Relaxed crystal structures

Co6PtGe (Pmm2), relaxed in PBE:
{"group": "Pmm2", "cell": {"a": 5.13, "b": 4.162, "c": 4.445}, "sites": [["Ge", "1a", 0, 0, 0], ["Co", "1c", 0.5, 0, -0.0154], ["Co", "2e", 0.2442, 0, 0.5018], ["Pt", "1d", 0.5, 0.5, 0.3274], ["Co", "1b", 0, 0.5, 0.3306], ["Co", "2f", 0.2419, 0.5, 0.8251]]}
